Relaxed structures: I-42m Ag2BaGeS4(100) on F-43m GaAs(111)B

2 cells of Ag2BaGeS4(100) on 8 of GaAs(111)B, with [001] along [10-1]; the film is strained by +1.6% and −0.1% in the plane and −0.8% along its normal. The learned potential PET-MAD placed the film on the substrate, for up to three pairs of terminations. DFT then relaxed up to 6 Å on each side of the interface, with the rest of the substrate held and the rest of the film rigid, and the same atoms of each slab alone.

The interface (28 Ag, 56 As, 14 Ba, 56 Ga, 14 Ge and 56 S atoms), relaxed in r2SCAN+rVV10:
224
Lattice="7.9899 0 0 0 13.8389 0 0 0 60.48" pbc="T T F"
As 7.987 0.291 7.75
Ga 3.992 2.481 7.666
As 1.741 3.31 7.747
As 6.244 3.308 7.749
Ga 2.153 5.671 7.662
Ga 5.836 5.673 7.667
As 3.992 7.21 7.75
Ga 7.987 9.4 7.666
As 2.249 10.227 7.749
As 5.736 10.229 7.747
Ga 1.841 12.592 7.667
Ga 6.148 12.59 7.662
As 0 6.915 7.81
As 3.995 13.834 7.81
Ga 0.002 0.004 10.231
Ga 1.993 3.455 10.228
Ga 5.999 3.454 10.231
Ga 3.997 6.924 10.231
Ga 2.004 10.374 10.231
Ga 5.988 10.374 10.228
Ga 3.998 -0.001 10.306
Ga 0.003 6.918 10.306
As 1.993 1.155 11.095
As 6.001 1.155 11.097
As 0.002 4.604 11.095
As 3.996 4.611 11.085
As 2.006 8.074 11.097
As 5.988 8.075 11.095
As 0.001 11.53 11.085
As 3.997 11.524 11.095
Ga 1.998 1.153 13.532
Ga 5.992 1.153 13.532
Ga 0 4.613 13.532
Ga 3.995 4.613 13.532
Ga 1.998 8.073 13.532
Ga 5.992 8.073 13.532
Ga 0 11.532 13.532
Ga 3.995 11.532 13.532
As 0 2.307 14.348
As 3.995 2.307 14.348
As 1.998 5.766 14.348
As 5.992 5.766 14.348
As 0 9.226 14.348
As 3.995 9.226 14.348
As 1.998 12.686 14.348
As 5.992 12.686 14.348
Ga 0 2.307 16.794
Ga 3.995 2.307 16.794
Ga 1.998 5.766 16.794
Ga 5.992 5.766 16.794
Ga 0 9.226 16.794
Ga 3.995 9.226 16.794
Ga 1.998 12.686 16.794
Ga 5.992 12.686 16.794
As 0 0 17.61
As 3.995 0 17.61
As 1.998 3.46 17.61
As 5.992 3.46 17.61
As 0 6.919 17.61
As 3.995 6.919 17.61
As 1.998 10.379 17.61
As 5.992 10.379 17.61
Ga 0 0 20.056
Ga 3.995 0 20.056
Ga 1.998 3.46 20.056
Ga 5.992 3.46 20.056
Ga 0 6.919 20.056
Ga 3.995 6.919 20.056
Ga 1.998 10.379 20.056
Ga 5.992 10.379 20.056
As 1.998 1.153 20.872
As 5.992 1.153 20.872
As 0 4.613 20.872
As 3.995 4.613 20.872
As 1.998 8.073 20.872
As 5.992 8.073 20.872
As 0 11.532 20.872
As 3.995 11.532 20.872
Ga 1.998 1.153 23.318
Ga 5.992 1.153 23.318
Ga 0 4.613 23.318
Ga 3.995 4.613 23.318
Ga 1.998 8.073 23.318
Ga 5.992 8.073 23.318
Ga 0 11.532 23.318
Ga 3.995 11.532 23.318
As 5.977 12.676 23.999
As 7.97 2.289 24.091
As 2.007 5.791 24.063
As 4.004 2.304 24.186
As 5.991 5.763 24.178
As 0.023 9.242 24.198
As 4.012 9.228 24.184
As 2.007 12.685 24.17
Ga 5.923 12.655 26.366
Ga 7.834 2.345 26.52
Ga 2.095 5.894 26.488
Ga 2.046 12.709 26.647
Ga 4.114 2.32 26.691
Ga 5.951 5.666 26.673
Ga 4.145 9.167 26.665
Ga 7.962 9.191 26.701
As 1.961 3.508 26.985
As 0.018 6.839 27.344
As 7.913 13.793 27.274
As 2.137 10.363 27.432
As 4.064 13.833 27.522
As 4.042 6.909 27.612
As 6.076 10.472 27.58
As 6.032 3.453 27.695
Ga 6.667 12.694 29.081
Ga 1.236 3.994 29.208
S 2.765 10.821 29.616
S 0.599 7.863 29.91
S 0.906 1.722 29.996
Ag 3.324 6.701 30.093
Ag 4.357 13.586 30.09
S 3.438 4.075 30.275
Ba 5.87 9.32 30.896
Ge 1.73 9.428 31.088
Ba 6.176 2.719 31.195
Ag 0.48 5.699 31.174
Ge 2.289 2.574 31.482
Ag 6.76 12.52 31.502
S 3.248 8.226 32.226
S 3.624 1.004 32.263
S 0.564 10.777 32.425
S 0.953 3.82 32.781
S 7.309 7.274 33.19
S 7.341 0.423 33.296
S 4.803 4.728 33.296
S 4.845 11.607 33.261
Ge 6.083 6.016 34.539
Ag 7.839 9.43 34.546
Ba 2.093 12.92 34.48
Ag 4.586 2.622 34.613
Ba 2.14 6.129 34.58
Ag 4.531 9.491 34.563
Ge 6.078 12.949 34.581
Ag 7.739 2.531 34.697
S 4.849 0.44 35.853
S 7.354 4.766 35.852
S 4.849 7.359 35.853
S 7.354 11.685 35.852
S 0.872 1.278 36.66
S 3.34 3.925 36.659
S 0.872 8.198 36.66
S 3.34 10.844 36.659
Ge 2.105 2.602 37.942
Ba 6.1 2.602 37.935
Ge 2.105 9.522 37.942
Ba 6.1 9.522 37.935
Ag 0.085 6.061 37.96
Ag 4.137 6.068 37.959
Ag 0.085 12.98 37.96
Ag 4.137 12.988 37.959
S 3.359 1.306 39.231
S 0.854 3.9 39.232
S 3.359 8.225 39.231
S 0.854 10.819 39.232
S 7.335 0.465 40.038
S 4.867 4.738 40.039
S 7.335 7.385 40.038
S 4.867 11.658 40.039
Ag 0.142 2.608 41.338
Ag 4.08 2.601 41.339
Ba 2.104 6.062 41.314
Ge 6.1 6.062 41.321
Ag 0.142 9.528 41.338
Ag 4.08 9.52 41.339
Ba 2.104 12.981 41.314
Ge 6.1 12.981 41.321
S 4.849 0.44 42.611
S 7.354 4.766 42.61
S 4.849 7.359 42.611
S 7.354 11.685 42.61
S 0.872 1.278 43.418
S 3.34 3.925 43.417
S 0.872 8.198 43.418
S 3.34 10.844 43.417
Ge 2.105 2.602 44.7
Ba 6.1 2.602 44.693
Ag 0.085 6.061 44.718
Ag 4.137 6.068 44.717
Ge 2.105 9.522 44.7
Ba 6.1 9.522 44.693
Ag 0.085 12.98 44.718
Ag 4.137 12.988 44.717
S 3.359 1.306 45.989
S 0.854 3.9 45.99
S 3.359 8.225 45.989
S 0.854 10.819 45.99
S 7.335 0.465 46.796
S 4.867 4.738 46.797
S 7.335 7.385 46.796
S 4.867 11.658 46.797
Ba 2.105 6.063 48.023
Ba 2.105 12.983 48.023
Ag 0.087 2.568 48.143
Ag 4.124 2.644 48.142
Ge 6.101 6.062 48.083
Ag 0.087 9.488 48.143
Ag 4.124 9.564 48.142
Ge 6.101 12.981 48.083
S 4.846 0.468 49.339
S 7.353 4.738 49.342
S 4.846 7.387 49.339
S 7.353 11.657 49.342
S 0.875 1.218 50.306
S 3.33 3.984 50.308
S 0.875 8.138 50.306
S 3.33 10.903 50.308
Ba 6.093 2.595 51.377
Ag 0.685 5.891 51.403
Ag 3.528 6.234 51.4
Ba 6.093 9.514 51.377
Ag 0.685 12.81 51.403
Ag 3.528 13.153 51.4
Ge 2.1 2.603 51.632
Ge 2.1 9.522 51.632
S 3.484 1.352 52.808
S 0.713 3.854 52.807
S 3.484 8.271 52.808
S 0.713 10.774 52.807

The strained slab of I-42m Ag2BaGeS4(100) alone (28 Ag, 14 Ba, 14 Ge and 56 S atoms), relaxed in r2SCAN+rVV10:
112
Lattice="7.9899 0 0 0 13.8389 0 0 0 36" pbc="T T F"
S 0.771 1.336 6.513
S 3.521 3.851 6.514
S 0.772 8.256 6.516
S 3.522 10.771 6.513
Ge 2.147 2.592 7.691
Ge 2.147 9.514 7.691
Ba 6.142 2.594 7.913
Ag 3.558 5.885 7.923
Ag 0.73 6.224 7.928
Ba 6.141 9.514 7.914
Ag 3.559 12.804 7.922
Ag 0.731 13.144 7.928
S 3.392 1.212 9.008
S 0.905 3.975 9.009
S 3.39 8.132 9.009
S 0.903 10.895 9.009
S 7.386 0.47 9.985
S 4.898 4.718 9.984
S 7.386 7.389 9.985
S 4.898 11.637 9.985
Ag 0.036 2.631 11.206
Ag 4.265 2.556 11.208
Ge 6.143 6.052 11.242
Ag 4.258 9.475 11.208
Ag 0.04 9.551 11.206
Ge 6.143 12.972 11.241
Ba 2.148 6.052 11.291
Ba 2.148 12.972 11.291
S 4.891 0.43 12.53
S 7.396 4.756 12.529
S 4.891 7.349 12.53
S 7.396 11.675 12.529
S 0.914 1.269 13.337
S 3.382 3.915 13.337
S 0.914 8.188 13.337
S 3.382 10.835 13.337
Ge 2.147 2.592 14.62
Ba 6.141 2.592 14.613
Ag 0.126 6.051 14.638
Ag 4.178 6.058 14.636
Ge 2.147 9.512 14.62
Ba 6.141 9.512 14.613
Ag 0.126 12.97 14.638
Ag 4.178 12.978 14.636
S 3.401 1.296 15.908
S 0.896 3.89 15.909
S 3.401 8.216 15.908
S 0.896 10.809 15.909
S 7.377 0.455 16.716
S 4.909 4.728 16.716
S 7.377 7.375 16.716
S 4.909 11.648 16.716
Ag 0.183 2.599 18.015
Ag 4.121 2.591 18.017
Ba 2.146 6.052 17.992
Ge 6.142 6.052 17.998
Ag 0.183 9.518 18.015
Ag 4.121 9.511 18.017
Ba 2.146 12.972 17.992
Ge 6.142 12.972 17.998
S 4.891 0.43 19.288
S 7.396 4.756 19.287
S 4.891 7.349 19.288
S 7.396 11.675 19.287
S 0.914 1.269 20.095
S 3.382 3.915 20.095
S 0.914 8.188 20.095
S 3.382 10.835 20.095
Ge 2.147 2.592 21.378
Ba 6.141 2.592 21.371
Ag 0.126 6.051 21.396
Ag 4.178 6.058 21.395
Ge 2.147 9.512 21.378
Ba 6.141 9.512 21.371
Ag 0.126 12.97 21.396
Ag 4.178 12.978 21.395
S 3.401 1.296 22.666
S 0.896 3.89 22.667
S 3.401 8.216 22.666
S 0.896 10.809 22.667
S 7.377 0.455 23.474
S 4.909 4.728 23.474
S 7.377 7.375 23.474
S 4.909 11.648 23.474
Ba 2.147 6.053 24.7
Ba 2.147 12.973 24.7
Ag 0.129 2.558 24.821
Ag 4.166 2.634 24.82
Ge 6.142 6.052 24.761
Ag 0.129 9.478 24.821
Ag 4.166 9.554 24.82
Ge 6.142 12.971 24.761
S 4.888 0.458 26.016
S 7.394 4.728 26.02
S 4.888 7.377 26.016
S 7.394 11.647 26.02
S 0.917 1.208 26.984
S 3.371 3.974 26.986
S 0.917 8.128 26.984
S 3.371 10.893 26.986
Ba 6.135 2.585 28.055
Ag 0.727 5.881 28.081
Ag 3.57 6.224 28.078
Ba 6.135 9.505 28.055
Ag 0.727 12.8 28.081
Ag 3.57 13.143 28.078
Ge 2.142 2.593 28.309
Ge 2.142 9.513 28.309
S 3.526 1.342 29.486
S 0.755 3.845 29.485
S 3.526 8.261 29.486
S 0.755 10.764 29.485

The interface (28 Ag, 56 As, 14 Ba, 56 Ga, 14 Ge and 56 S atoms), relaxed in r2SCAN+rVV10:
224
Lattice="7.9899 0 0 0 13.8389 0 0 0 60.48" pbc="T T F"
As 5.987 5.761 7.001
As 1.992 12.681 7.001
Ga 5.987 3.704 8.559
Ga 4.208 6.794 8.567
Ga 7.767 6.79 8.569
Ga 1.992 10.624 8.559
Ga 0.213 13.713 8.567
Ga 3.772 13.71 8.569
As 5.984 1.148 9.088
As 1.989 8.068 9.088
Ga 1.994 3.463 9.442
Ga 5.989 10.382 9.442
As 1.994 1.129 9.707
As 4.017 4.624 9.71
As 7.96 4.619 9.707
As 5.988 8.049 9.707
As 0.022 11.543 9.71
As 3.965 11.538 9.707
Ga 5.992 1.155 11.805
Ga 1.997 8.075 11.805
Ga 1.997 1.166 12.128
Ga 0.011 4.606 12.128
Ga 3.985 4.607 12.132
Ga 5.992 8.085 12.128
Ga 4.006 11.526 12.128
Ga 7.98 11.526 12.132
As 0 2.307 12.863
As 3.995 2.307 12.863
As 1.998 5.766 12.863
As 5.992 5.766 12.863
As 0 9.226 12.863
As 3.995 9.226 12.863
As 1.998 12.686 12.863
As 5.992 12.686 12.863
Ga 0 2.307 15.309
Ga 3.995 2.307 15.309
Ga 1.998 5.766 15.309
Ga 5.992 5.766 15.309
Ga 0 9.226 15.309
Ga 3.995 9.226 15.309
Ga 1.998 12.686 15.309
Ga 5.992 12.686 15.309
As 0 0 16.125
As 3.995 0 16.125
As 1.998 3.46 16.125
As 5.992 3.46 16.125
As 0 6.919 16.125
As 3.995 6.919 16.125
As 1.998 10.379 16.125
As 5.992 10.379 16.125
Ga 0 0 18.571
Ga 3.995 0 18.571
Ga 1.998 3.46 18.571
Ga 5.992 3.46 18.571
Ga 0 6.919 18.571
Ga 3.995 6.919 18.571
Ga 1.998 10.379 18.571
Ga 5.992 10.379 18.571
As 1.998 1.153 19.386
As 5.992 1.153 19.386
As 0 4.613 19.386
As 3.995 4.613 19.386
As 1.998 8.073 19.386
As 5.992 8.073 19.386
As 0 11.532 19.386
As 3.995 11.532 19.386
Ga 1.998 1.153 21.833
Ga 5.992 1.153 21.833
Ga 0 4.613 21.833
Ga 3.995 4.613 21.833
Ga 1.998 8.073 21.833
Ga 5.992 8.073 21.833
Ga 0 11.532 21.833
Ga 3.995 11.532 21.833
As 0 2.307 22.648
As 3.995 2.307 22.648
As 1.998 5.766 22.648
As 5.992 5.766 22.648
As 0 9.226 22.648
As 3.995 9.226 22.648
As 1.998 12.686 22.648
As 5.992 12.686 22.648
Ga 5.925 5.772 25.031
Ga 0.027 2.342 25.082
Ga 1.929 5.765 25.102
Ga 0.032 9.232 25.106
Ga 3.937 9.221 25.055
Ga 6.036 12.732 25.1
Ga 3.993 2.285 25.154
Ga 2.065 12.679 25.166
As 3.927 6.947 25.834
As 7.89 6.902 25.839
As 5.946 10.38 25.789
As 0.058 0.045 25.877
As 6.014 3.49 25.859
As 1.994 3.474 26.045
As 2.032 10.36 26.049
As 4.086 13.822 26.083
Ga 6.264 10.128 28.141
Ga 6.55 3.969 28.212
Ga 7.531 6.399 28.211
Ga 0.102 0.071 28.301
Ga 3.714 7.045 28.257
Ga 2.308 3.179 28.523
Ga 1.518 9.942 28.487
Ga 4.374 0.38 28.587
As 4.257 4.687 28.744
As 7.84 11.596 29.093
As 1.465 7.545 29.162
As 5.81 8.013 29.205
As 6.418 1.647 29.308
As 2.161 0.925 29.386
S 1.241 4.217 30.328
S 4.998 12.6 30.482
S 2.53 9.939 30.687
S 4.502 5.473 30.878
Ag 5.618 1.048 31.706
Ag 1.045 7.825 31.688
Ag 5.921 8.071 31.747
Ge 3.64 11.441 31.782
Ag 1.736 1.001 31.887
Ge 2.842 4.417 31.88
Ba 7.548 11.417 32.19
Ba 6.974 4.168 32.29
S 4.026 2.871 33.038
S 4.824 10.09 33.139
S 2.328 12.644 33.168
S 1.818 5.765 33.274
S 5.944 6.589 33.943
S 0.598 9.067 33.947
S 5.992 13.595 33.92
S 0.665 2.156 33.972
Ge 7.313 0.922 35.234
Ag 4.704 4.258 35.163
Ge 7.284 7.812 35.248
Ba 3.32 7.892 35.179
Ag 1.711 11.294 35.212
Ba 3.301 0.87 35.332
Ag 1.626 4.341 35.288
Ag 5.057 11.341 35.265
S 6.045 2.207 36.533
S 0.561 6.533 36.532
S 6.045 9.127 36.533
S 0.561 13.452 36.532
S 2.068 3.046 37.34
S 4.537 5.692 37.339
S 2.068 9.965 37.34
S 4.537 12.612 37.339
Ag 1.281 0.908 38.64
Ag 5.333 0.916 38.639
Ge 3.301 4.37 38.622
Ba 7.296 4.37 38.615
Ag 1.281 7.828 38.64
Ag 5.333 7.835 38.639
Ge 3.301 11.289 38.622
Ba 7.296 11.289 38.615
S 4.556 3.073 39.911
S 2.05 5.667 39.912
S 4.556 9.993 39.911
S 2.05 12.586 39.912
S 0.542 2.233 40.718
S 6.063 6.505 40.719
S 0.542 9.152 40.718
S 6.063 13.425 40.719
Ba 3.301 0.91 41.994
Ge 7.296 0.91 42.001
Ag 1.338 4.376 42.018
Ag 5.276 4.368 42.019
Ba 3.301 7.829 41.994
Ge 7.296 7.829 42.001
Ag 1.338 11.295 42.018
Ag 5.276 11.288 42.019
S 6.045 2.207 43.291
S 0.561 6.533 43.29
S 6.045 9.127 43.291
S 0.561 13.452 43.29
S 2.068 3.046 44.098
S 4.537 5.692 44.097
S 2.068 9.965 44.098
S 4.537 12.612 44.097
Ag 1.281 0.908 45.398
Ag 5.333 0.916 45.397
Ge 3.301 4.37 45.38
Ba 7.296 4.37 45.373
Ag 1.281 7.828 45.398
Ag 5.333 7.835 45.397
Ge 3.301 11.289 45.38
Ba 7.296 11.289 45.373
S 4.556 3.073 46.669
S 2.05 5.667 46.67
S 4.556 9.993 46.669
S 2.05 12.586 46.67
S 0.542 2.233 47.476
S 6.063 6.505 47.477
S 0.542 9.152 47.476
S 6.063 13.425 47.477
Ba 3.301 0.911 48.703
Ba 3.301 7.83 48.703
Ge 7.297 0.91 48.763
Ag 1.284 4.336 48.824
Ag 5.32 4.412 48.823
Ge 7.297 7.829 48.763
Ag 1.284 11.255 48.824
Ag 5.32 11.331 48.823
S 6.043 2.235 50.019
S 0.559 6.505 50.022
S 6.043 9.155 50.019
S 0.559 13.424 50.022
S 2.072 2.986 50.987
S 4.526 5.751 50.988
S 2.072 9.905 50.987
S 4.526 12.67 50.988
Ag 1.882 0.738 52.083
Ag 4.725 1.081 52.08
Ba 7.29 4.362 52.057
Ag 1.882 7.658 52.083
Ag 4.725 8.001 52.08
Ba 7.29 11.282 52.057
Ge 3.296 4.37 52.312
Ge 3.296 11.29 52.312
S 4.681 3.119 53.488
S 1.91 5.622 53.487
S 4.681 10.038 53.488
S 1.91 12.541 53.487
